Relaxed structures: Fm-3m Pt(110) on Pnma BiCuS2(100)

5 cells of Pt(110) on 1 of BiCuS2(100), with [001] along [010]; the film is strained by +3.4% and −1.1% in the plane and −1.1% along its normal. The learned potential PET-MAD placed the film on the substrate, for up to three pairs of terminations. DFT then relaxed up to 6 Å on each side of the interface, with the rest of the substrate held and the rest of the film rigid, and the same atoms of each slab alone.

The interface (Bi16Cu16Pt45S32), relaxed in r2SCAN+rVV10:
109
Lattice="3.8918 0 0 0 14.3842 0 0 0 50.4" pbc="T T F"
S 2.921 11.688 7.37
Bi 2.829 6.393 7.772
S 0.97 8.34 8.102
Bi 0.972 13.323 8.07
Cu 2.881 9.821 8.562
S 2.926 1.565 8.954
Cu 0.983 2.727 8.984
S 0.946 4.927 9.062
S 0.979 12.93 10.619
S 2.92 9.768 10.789
Bi 0.971 8.024 11.238
Cu 0.975 4.711 11.339
Bi 2.922 0.879 11.426
Cu 2.926 11.95 11.424
S 2.919 5.727 12.086
S 0.975 2.573 12.171
S 2.919 11.797 13.69
S 0.973 8.614 13.79
Bi 0.973 13.495 14.366
Cu 0.973 2.473 14.457
Cu 2.919 9.665 14.504
Bi 2.919 6.302 14.595
S 2.919 1.422 15.171
S 0.973 4.604 15.271
S 2.919 9.78 16.78
S 0.973 12.962 16.88
Cu 0.973 4.719 17.546
Bi 0.973 8.082 17.456
Cu 2.919 11.911 17.593
Bi 2.919 0.89 17.684
S 2.919 5.77 18.26
S 0.973 2.588 18.36
S 2.919 11.797 19.869
S 0.973 8.614 19.969
Bi 0.973 13.495 20.545
Cu 0.973 2.473 20.636
Cu 2.919 9.665 20.683
Bi 2.919 6.302 20.773
S 2.919 1.422 21.35
S 0.973 4.604 21.45
S 2.919 9.78 22.958
S 0.973 12.962 23.058
Bi 0.973 8.082 23.634
Cu 0.973 4.719 23.725
Cu 2.919 11.911 23.772
Bi 2.919 0.89 23.863
S 2.919 5.77 24.439
S 0.973 2.588 24.539
S 3.158 12.017 25.998
S 0.98 8.659 26.117
Cu 2.916 9.837 26.574
Cu 0.979 2.307 26.811
Bi 2.848 6.279 26.971
Bi 1.434 13.476 27.248
S 2.929 1.287 27.595
S 0.9 4.534 27.63
S 2.928 9.932 28.806
Cu 0.983 4.936 29.931
S 1.646 12.776 30.044
Cu 3.616 11.608 30.113
S 2.429 3.135 30.334
S 3.001 6.246 30.325
Bi 0.643 0.908 30.481
Bi 0.961 8.947 30.545
Pt 2.829 4.661 32.021
Pt 2.644 1.744 32.236
Pt 2.797 10.258 32.225
Pt 2.694 13.053 32.156
Pt 2.789 7.46 32.278
Pt 0.735 0.211 33.477
Pt 0.782 11.744 33.535
Pt 0.762 3.17 33.553
Pt 0.82 5.983 33.576
Pt 0.832 8.899 33.639
Pt 2.705 1.688 34.936
Pt 2.736 4.577 34.92
Pt 2.711 13.224 34.906
Pt 2.753 7.471 34.964
Pt 2.745 10.37 34.982
Pt 0.774 0.275 36.276
Pt 0.783 3.156 36.298
Pt 0.793 6.026 36.31
Pt 0.802 8.912 36.337
Pt 0.785 11.807 36.302
Pt 2.735 1.719 37.685
Pt 2.735 4.595 37.685
Pt 2.735 7.472 37.685
Pt 2.735 10.349 37.685
Pt 2.735 13.226 37.685
Pt 0.789 0.28 39.029
Pt 0.789 3.157 39.029
Pt 0.789 6.034 39.029
Pt 0.789 8.911 39.029
Pt 0.789 11.788 39.029
Pt 2.736 1.72 40.395
Pt 2.736 4.597 40.395
Pt 2.736 7.474 40.395
Pt 2.736 10.351 40.395
Pt 2.736 13.227 40.395
Pt 0.794 0.282 41.884
Pt 0.794 3.159 41.884
Pt 0.794 6.035 41.884
Pt 0.794 8.912 41.884
Pt 0.794 11.789 41.884
Pt 2.743 1.719 43.043
Pt 2.743 4.596 43.043
Pt 2.743 7.473 43.043
Pt 2.743 10.35 43.043
Pt 2.743 13.227 43.043

The strained slab of Fm-3m Pt(110) alone (Pt45), relaxed in r2SCAN+rVV10:
45
Lattice="3.8918 0 0 0 14.3842 0 0 0 24" pbc="T T F"
Pt 2.76 1.691 6.671
Pt 2.76 4.569 6.671
Pt 2.76 7.446 6.671
Pt 2.76 10.323 6.671
Pt 2.76 13.2 6.671
Pt 0.813 0.254 7.804
Pt 0.813 3.131 7.803
Pt 0.813 6.008 7.803
Pt 0.813 8.885 7.803
Pt 0.813 11.761 7.803
Pt 2.757 1.694 9.31
Pt 2.757 4.57 9.31
Pt 2.757 7.447 9.31
Pt 2.757 10.324 9.31
Pt 2.757 13.201 9.31
Pt 0.811 0.255 10.621
Pt 0.811 3.132 10.62
Pt 0.811 6.009 10.621
Pt 0.811 8.886 10.621
Pt 0.811 11.763 10.621
Pt 2.756 1.694 12.008
Pt 2.756 4.571 12.008
Pt 2.756 7.447 12.008
Pt 2.756 10.324 12.008
Pt 2.756 13.201 12.008
Pt 0.81 0.256 13.352
Pt 0.81 3.132 13.352
Pt 0.81 6.009 13.352
Pt 0.81 8.886 13.352
Pt 0.81 11.763 13.352
Pt 2.758 1.695 14.718
Pt 2.758 4.572 14.718
Pt 2.758 7.449 14.718
Pt 2.758 10.326 14.718
Pt 2.758 13.203 14.718
Pt 0.816 0.257 16.208
Pt 0.816 3.134 16.208
Pt 0.816 6.011 16.208
Pt 0.816 8.887 16.208
Pt 0.816 11.764 16.208
Pt 2.764 1.694 17.366
Pt 2.764 4.571 17.366
Pt 2.764 7.448 17.366
Pt 2.764 10.325 17.366
Pt 2.764 13.202 17.366
